Relaxed surfaces of OsRe2 (P63/mmc)

Miller indices refer to the conventional cell with roughly a = 2.7 Å, c = 13.3 Å. A slab's termination, or an adsorbate's site, needn't be the most stable one. Unless it was free, the lattice is the bulk crystal's, which may come from another functional.

A (0001) slab (2 Os and 4 Re atoms), relaxed in r2SCAN+rVV10 with the first 2 atoms held:
6
Lattice="2.7413 0 0 -1.3706 2.374 0 0 0 25.5915" pbc="T T F"
Re 1.371 0.791 11.706
Os 0 0 13.886
Os 0 0 7.263
Re 0 1.583 9.326
Re 1.371 0.791 16.136
Re 0 1.583 18.26

A (0001) slab (2 Os and 4 Re atoms), relaxed in r2SCAN+rVV10:
6
Lattice="2.7413 0 0 -1.3706 2.374 0 0 0 25.506" pbc="T T F"
Re 0 1.583 7.315
Os 0 0 9.379
Re 0 1.583 11.664
Re 1.371 0.791 13.842
Os 0 0 16.127
Re 1.371 0.791 18.191

A (10-10) slab (10 Os and 20 Re atoms), relaxed in r2SCAN+rVV10:
30
Lattice="2.7413 0 0 0 13.2516 0 0 0 26.3901" pbc="T T F"
Os 0 3.313 7.359
Re 1.371 1.173 8.161
Re 1.371 5.453 8.161
Re 0 7.717 8.934
Re 0 12.161 8.934
Os 1.371 3.313 9.624
Os 1.371 9.939 9.594
Re 0 1.109 10.424
Re 0 5.516 10.424
Re 1.371 7.738 11.182
Re 1.371 12.139 11.182
Os 0 3.313 12.03
Os 0 9.939 11.95
Re 1.371 1.152 12.808
Re 1.371 5.474 12.808
Re 0 7.777 13.582
Re 0 12.1 13.582
Os 1.371 3.313 14.44
Os 1.371 9.939 14.361
Re 0 1.112 15.208
Re 0 5.514 15.208
Re 1.371 7.735 15.966
Re 1.371 12.142 15.966
Os 0 3.313 16.796
Os 0 9.939 16.766
Re 1.371 1.091 17.456
Re 1.371 5.535 17.456
Re 0 7.798 18.229
Re 0 12.079 18.229
Os 1.371 9.939 19.031

A (10-11) slab (10 Os and 20 Re atoms), relaxed in r2SCAN+rVV10:
30
Lattice="2.7413 0 0 1.3706 13.4626 0 0 0 25.0357" pbc="T T F"
Os 2.742 3.241 7.345
Re 1.372 7.701 7.459
Re 1.372 0.984 7.754
Re 1.371 12.071 8.14
Re 1.371 5.256 8.368
Os 2.743 9.76 8.4
Os 1.371 2.827 9.585
Re 2.742 7.359 9.632
Re 2.742 0.562 9.975
Re 2.742 11.69 10.357
Re 2.741 4.869 10.742
Os 1.372 9.374 10.727
Os 2.74 2.426 11.95
Re 1.372 6.946 11.967
Re 1.37 0.136 12.325
Re 1.371 11.233 12.711
Re 1.369 4.424 13.068
Os 2.742 8.943 13.086
Os 1.369 1.995 14.309
Re 2.742 6.501 14.294
Re 1.37 13.142 14.678
Re 2.741 10.807 15.06
Re 2.74 4.01 15.403
Os 1.37 8.543 15.451
Os 2.74 1.609 16.636
Re 1.37 6.113 16.668
Re 2.74 12.761 16.896
Re 1.37 10.385 17.282
Re 1.369 3.668 17.577
Os 2.74 8.129 17.691

A (20-21) slab (18 Os and 36 Re atoms), relaxed in r2SCAN+rVV10:
54
Lattice="2.7413 0 0 1.3706 26.6094 0 0 0 25.7516" pbc="T T F"
Os 2.741 3.276 7.354
Re 1.371 1.072 7.962
Re 1.371 20.958 8.233
Re 1.371 5.348 8.343
Re 1.371 25.352 8.542
Os 2.741 16.508 8.559
Os 2.741 23.079 9.012
Re 1.371 14.283 9.152
Re 2.741 7.526 9.312
Re 1.371 18.6 9.411
Os 1.371 3.086 9.608
Re 2.741 11.968 9.714
Re 2.741 0.826 10.21
Os 1.371 9.69 10.159
Re 2.741 20.781 10.433
Re 2.741 5.203 10.59
Os 1.371 16.269 10.823
Re 2.741 25.17 10.788
Re 2.741 14.064 11.383
Os 1.371 22.897 11.357
Re 1.371 7.37 11.554
Re 2.741 18.394 11.775
Re 1.371 11.736 11.931
Os 2.741 2.875 12.006
Os 2.741 9.478 12.509
Re 1.371 0.641 12.581
Re 1.371 20.588 12.762
Re 1.371 4.963 12.99
Os 2.741 16.072 13.243
Re 1.371 24.91 13.171
Os 2.741 22.675 13.746
Re 1.371 13.815 13.821
Re 2.741 7.156 13.977
Re 1.371 18.181 14.198
Os 1.371 2.653 14.394
Re 2.741 11.486 14.369
Os 1.371 9.282 14.928
Re 2.741 0.38 14.964
Re 2.741 20.347 15.161
Re 2.741 4.77 15.318
Re 2.741 24.725 15.542
Os 1.371 15.861 15.593
Re 2.741 13.583 16.037
Os 1.371 22.464 16.143
Re 1.371 6.95 16.341
Re 2.741 18.024 16.439
Re 1.371 11.267 16.6
Os 2.741 2.471 16.74
Re 1.371 0.199 17.21
Os 2.741 9.043 17.193
Re 1.371 20.203 17.409
Re 1.371 4.592 17.518
Re 1.371 24.479 17.79
Os 2.741 22.274 18.398
